Relaxed surfaces of Cu2HgSnSe3S (Cm)

Miller indices refer to the conventional cell with roughly a = 8.3 Å, b = 8.3 Å, c = 7.0 Å, beta = 125.6°. A slab's termination, or an adsorbate's site, needn't be the most stable one. Unless it was free, the lattice is the bulk crystal's, which may come from another functional.

A (221) slab (10 Cu, 5 Hg, 5 S, 15 Se and 5 Sn atoms), relaxed in r2SCAN+rVV10 with the first 22 atoms held:
40
Lattice="5.7629 0 0 0.0613 16.1064 0 0 0 22.6663" pbc="T T F"
Se 5.723 0.82 5.716
Se 0.234 4.547 5.938
Sn 4.297 14.725 5.856
Se 5.788 9.001 5.972
S 0.189 12.915 6.173
Cu 4.728 2.702 6.619
Hg 4.757 6.621 6.592
Cu 4.878 11.074 6.651
Cu 1.436 5.012 7.933
Se 2.884 11.106 7.901
Hg 1.279 0.743 7.955
Se 2.875 3.02 8.006
Sn 1.498 8.928 8.037
Cu 1.464 13.079 7.997
S 2.788 6.824 8.25
Se 3.048 14.841 8.201
Se 5.749 5.073 9.929
Cu 4.262 6.972 9.99
Se 0.091 13.179 9.981
Sn 4.369 2.914 10.086
Hg 4.354 10.988 10.13
Cu 4.46 15.144 10.107
S 5.747 0.871 10.228
Se 0.071 8.792 10.2
Se 2.999 7.181 12.005
Se 2.87 15.221 11.955
Cu 1.247 0.971 12.145
Sn 1.539 13.017 12.124
Se 2.879 2.832 12.174
Cu 1.506 9.03 12.152
S 2.811 10.897 12.212
Hg 1.356 5.128 12.265
Cu 4.66 10.957 13.395
Cu 4.73 3.26 13.545
Hg 4.963 15.343 13.699
Se 0.2 9.165 14.132
Se 0.228 1.42 14.241
Se 5.797 12.897 14.173
S 5.68 5.068 14.325
Sn 4.326 7.172 14.281

A (221) slab with H added as an adsorbate (20 Cu, 1 H, 10 Hg, 10 S, 30 Se and 10 Sn atoms), relaxed in r2SCAN+rVV10 with the first 42 atoms held:
81
Lattice="11.5259 0 0 0.0613 16.1064 0 0 0 22.6663" pbc="T T F"
S 5.682 5.06 5.841
S 11.445 5.06 5.841
Se 0.216 1.417 5.925
Se 5.979 1.417 5.925
Sn 4.329 7.167 5.872
Sn 10.092 7.167 5.872
Se 0.208 9.16 6.028
Se 5.971 9.16 6.028
Se 5.797 12.895 5.988
Se 11.56 12.895 5.988
Hg 4.956 15.337 6.464
Hg 10.719 15.337 6.464
Cu 4.719 3.259 6.623
Cu 10.482 3.259 6.623
Cu 4.666 10.95 6.762
Cu 10.429 10.95 6.762
Hg 1.361 5.134 7.901
Hg 7.124 5.134 7.901
S 2.819 10.9 7.948
S 8.582 10.9 7.948
Cu 1.24 0.965 8.017
Cu 7.003 0.965 8.017
Se 2.871 2.83 7.996
Se 8.634 2.83 7.996
Cu 1.524 9.03 8
Cu 7.287 9.03 8
Sn 1.536 13.014 8.04
Sn 7.299 13.014 8.04
Se 3.01 7.179 8.154
Se 8.773 7.179 8.154
Se 2.865 15.218 8.211
Se 8.628 15.218 8.211
S 5.724 0.862 9.929
S 11.487 0.862 9.929
Se 0.095 8.792 9.952
Se 5.858 8.792 9.952
Hg 4.354 10.988 10.036
Hg 10.117 10.988 10.036
Sn 4.369 2.914 10.081
Sn 10.132 2.914 10.081
Cu 4.46 15.144 10.06
Cu 10.223 15.144 10.06
Se 5.794 5.049 10.245
Se 0.028 5.051 10.241
Cu 4.284 6.936 10.197
Cu 10.04 6.939 10.203
Se 0.085 13.186 10.174
Se 5.836 13.183 10.156
S 2.807 6.816 11.93
S 8.559 6.818 11.93
Se 3.07 14.875 12.002
Se 8.822 14.868 11.971
Sn 1.504 8.918 12.119
Sn 7.28 8.934 12.12
Cu 7.248 13.099 12.097
Hg 1.251 0.737 12.208
Hg 6.973 0.693 12.228
Se 2.896 3.007 12.174
Se 8.636 2.989 12.158
Se 2.818 11.135 12.211
Cu 1.43 13.16 12.19
Cu 1.464 4.994 12.251
Cu 7.218 4.991 12.259
Se 8.648 11.125 12.265
Cu 10.496 2.726 13.538
Cu 4.786 10.974 13.456
Cu 10.651 11.103 13.516
Cu 4.749 2.769 13.57
Hg 4.768 6.635 13.59
Hg 10.54 6.624 13.58
S 5.708 12.985 13.795
S 0.161 12.963 14.008
Se 0.252 4.551 14.245
Se 5.827 9.023 14.208
Se 11.558 9.02 14.182
Se 6.031 4.588 14.279
Sn 10.023 14.771 14.349
Se 5.713 0.836 14.468
Se 11.493 0.844 14.464
Sn 3.975 14.963 14.516
H 6.425 12.866 14.932

A (221) slab with H added as an adsorbate (20 Cu, 1 H, 10 Hg, 10 S, 30 Se and 10 Sn atoms), relaxed in r2SCAN+rVV10 with the first 44 atoms held:
81
Lattice="11.5259 0 0 0.0613 16.1064 0 0 0 22.6663" pbc="T T F"
Se 5.723 0.82 5.716
Se 11.486 0.82 5.716
Se 0.234 4.547 5.938
Se 5.997 4.547 5.938
Sn 4.297 14.725 5.856
Sn 10.06 14.725 5.856
Se 5.788 9.001 5.972
Se 11.551 9.001 5.972
S 0.189 12.915 6.173
S 5.952 12.915 6.173
Cu 4.728 2.702 6.619
Cu 10.491 2.702 6.619
Hg 4.757 6.621 6.592
Hg 10.52 6.621 6.592
Cu 4.878 11.074 6.651
Cu 10.641 11.074 6.651
Cu 1.436 5.012 7.933
Cu 7.199 5.012 7.933
Se 2.884 11.106 7.901
Se 8.647 11.106 7.901
Hg 1.279 0.743 7.955
Hg 7.042 0.743 7.955
Se 2.875 3.02 8.006
Se 8.638 3.02 8.006
Sn 1.498 8.928 8.037
Sn 7.261 8.928 8.037
Cu 1.464 13.079 7.997
Cu 7.227 13.079 7.997
S 2.788 6.824 8.25
S 8.551 6.824 8.25
Se 3.048 14.841 8.201
Se 8.811 14.841 8.201
Se 5.749 5.073 9.929
Se 11.512 5.073 9.929
Cu 4.262 6.972 9.99
Cu 10.025 6.972 9.99
Se 0.091 13.179 9.981
Se 5.854 13.179 9.981
Sn 4.369 2.914 10.086
Sn 10.132 2.914 10.086
Hg 4.354 10.988 10.13
Hg 10.117 10.988 10.13
Cu 4.46 15.144 10.107
Cu 10.223 15.144 10.107
S 5.743 0.87 10.224
S 11.513 0.874 10.236
Se 0.072 8.788 10.203
Se 5.841 8.793 10.2
Hg 1.619 5.098 12.044
Se 8.796 7.194 12.029
Se 3.053 7.25 12.031
Se 2.852 15.201 11.952
Se 8.649 15.226 11.965
Cu 7.017 0.976 12.14
Se 8.607 2.856 12.145
Sn 1.54 12.984 12.125
Sn 7.309 13.019 12.121
Cu 1.198 0.953 12.176
Se 2.902 2.768 12.205
Cu 1.457 9.011 12.182
Cu 7.27 9.02 12.159
S 2.816 10.871 12.202
S 8.577 10.894 12.208
Hg 7.11 5.215 12.274
Cu 4.67 10.938 13.388
Cu 10.405 10.92 13.426
Cu 10.485 2.994 13.512
Cu 4.76 3.249 13.573
Hg 4.941 15.32 13.677
Hg 10.728 15.3 13.727
S 11.249 5.068 13.931
Se 5.976 9.149 14.147
Se 5.994 1.383 14.241
Se 0.148 9.1 14.15
Se 11.571 12.845 14.181
Se 5.804 12.882 14.166
S 5.687 5.077 14.327
Se 0.299 1.327 14.356
Sn 4.301 7.179 14.378
Sn 9.788 7.326 14.512
H 0.491 4.976 15.036

A (221) slab (20 Cu, 10 Hg, 10 S, 30 Se and 10 Sn atoms), relaxed in r2SCAN+rVV10 with the first 42 atoms held:
80
Lattice="11.5259 0 0 0.0613 16.1064 0 0 0 22.6663" pbc="T T F"
S 5.682 5.06 5.841
S 11.445 5.06 5.841
Se 0.216 1.417 5.925
Se 5.979 1.417 5.925
Sn 4.329 7.167 5.872
Sn 10.092 7.167 5.872
Se 0.208 9.16 6.028
Se 5.971 9.16 6.028
Se 5.797 12.895 5.988
Se 11.56 12.895 5.988
Hg 4.956 15.337 6.464
Hg 10.719 15.337 6.464
Cu 4.719 3.259 6.623
Cu 10.482 3.259 6.623
Cu 4.666 10.95 6.762
Cu 10.429 10.95 6.762
Hg 1.361 5.134 7.901
Hg 7.124 5.134 7.901
S 2.819 10.9 7.948
S 8.582 10.9 7.948
Cu 1.24 0.965 8.017
Cu 7.003 0.965 8.017
Se 2.871 2.83 7.996
Se 8.634 2.83 7.996
Cu 1.524 9.03 8
Cu 7.287 9.03 8
Sn 1.536 13.014 8.04
Sn 7.299 13.014 8.04
Se 3.01 7.179 8.154
Se 8.773 7.179 8.154
Se 2.865 15.218 8.211
Se 8.628 15.218 8.211
S 5.724 0.862 9.929
S 11.487 0.862 9.929
Se 0.095 8.792 9.952
Se 5.858 8.792 9.952
Hg 4.354 10.988 10.036
Hg 10.117 10.988 10.036
Sn 4.369 2.914 10.081
Sn 10.132 2.914 10.081
Cu 4.46 15.144 10.06
Cu 10.223 15.144 10.06
Se 0.026 5.053 10.239
Se 5.789 5.053 10.24
Cu 4.28 6.941 10.199
Cu 10.041 6.941 10.2
Se 0.086 13.179 10.172
Se 5.843 13.181 10.169
S 2.795 6.818 11.922
S 8.559 6.812 11.924
Se 3.063 14.835 11.974
Se 8.805 14.838 11.956
Sn 1.507 8.928 12.125
Sn 7.27 8.921 12.125
Hg 1.303 0.727 12.202
Hg 7.018 0.725 12.227
Se 2.887 3.019 12.167
Se 8.644 3.006 12.162
Cu 1.451 5.003 12.249
Cu 1.473 13.078 12.155
Cu 7.202 13.093 12.157
Cu 7.214 4.995 12.253
Se 2.891 11.108 12.269
Se 8.634 11.11 12.251
Cu 10.506 2.713 13.54
Cu 4.888 11.091 13.525
Cu 10.628 11.075 13.497
Cu 4.736 2.708 13.553
Hg 4.771 6.621 13.579
Hg 10.54 6.626 13.578
S 0.191 12.911 13.979
S 5.95 12.939 13.994
Se 0.245 4.549 14.243
Se 6.005 4.549 14.249
Se 5.794 9.007 14.187
Se 11.555 9.011 14.187
Sn 10.076 14.732 14.288
Se 11.5 0.826 14.439
Sn 4.264 14.73 14.362
Se 5.729 0.824 14.463

A (221) slab (20 Cu, 10 Hg, 10 S, 30 Se and 10 Sn atoms), relaxed in HSE06+D4 with the first 42 atoms held:
80
Lattice="11.5259 0 0 0.0613 16.1064 0 0 0 22.6663" pbc="T T F"
S 5.682 5.06 5.841
S 11.445 5.06 5.841
Se 0.216 1.417 5.925
Se 5.979 1.417 5.925
Sn 4.329 7.167 5.872
Sn 10.092 7.167 5.872
Se 0.208 9.16 6.028
Se 5.971 9.16 6.028
Se 5.797 12.895 5.988
Se 11.56 12.895 5.988
Hg 4.956 15.337 6.464
Hg 10.719 15.337 6.464
Cu 4.719 3.259 6.623
Cu 10.482 3.259 6.623
Cu 4.666 10.95 6.762
Cu 10.429 10.95 6.762
Hg 1.361 5.134 7.901
Hg 7.124 5.134 7.901
S 2.819 10.9 7.948
S 8.582 10.9 7.948
Cu 1.24 0.965 8.017
Cu 7.003 0.965 8.017
Se 2.871 2.83 7.996
Se 8.634 2.83 7.996
Cu 1.524 9.03 8
Cu 7.287 9.03 8
Sn 1.536 13.014 8.04
Sn 7.299 13.014 8.04
Se 3.01 7.179 8.154
Se 8.773 7.179 8.154
Se 2.865 15.218 8.211
Se 8.628 15.218 8.211
S 5.724 0.862 9.929
S 11.487 0.862 9.929
Se 0.095 8.792 9.952
Se 5.858 8.792 9.952
Hg 4.354 10.988 10.036
Hg 10.117 10.988 10.036
Sn 4.369 2.914 10.081
Sn 10.132 2.914 10.081
Cu 4.46 15.144 10.06
Cu 10.223 15.144 10.06
Se 0.084 13.147 10.141
Se 5.847 13.147 10.141
Se 0.05 4.995 10.219
Se 5.813 4.995 10.219
Cu 4.321 6.908 10.182
Cu 10.084 6.908 10.182
S 2.802 6.839 11.896
S 8.565 6.839 11.896
Se 2.894 14.766 11.92
Se 8.657 14.766 11.92
Hg 1.46 1.023 11.976
Hg 7.223 1.023 11.976
Sn 1.48 8.874 12.101
Sn 7.243 8.874 12.101
Se 3.004 3.082 12.217
Se 8.767 3.082 12.217
Se 2.844 11.023 12.194
Se 8.606 11.023 12.194
Cu 1.299 12.881 12.229
Cu 7.062 12.881 12.229
Cu 1.43 5.007 12.264
Cu 7.193 5.007 12.264
Cu 4.799 10.933 13.52
Cu 10.562 10.933 13.52
Sn 4.792 14.805 13.527
Sn 10.555 14.805 13.527
Cu 4.904 2.814 13.614
Cu 10.667 2.814 13.614
Hg 4.675 6.549 13.558
Hg 10.437 6.549 13.558
Se 0.093 8.921 14.182
Se 5.856 8.921 14.182
S 0.068 12.8 14.158
S 5.831 12.8 14.158
Se 0.089 0.771 14.309
Se 5.852 0.771 14.309
Se 0.331 4.666 14.36
Se 6.094 4.666 14.36
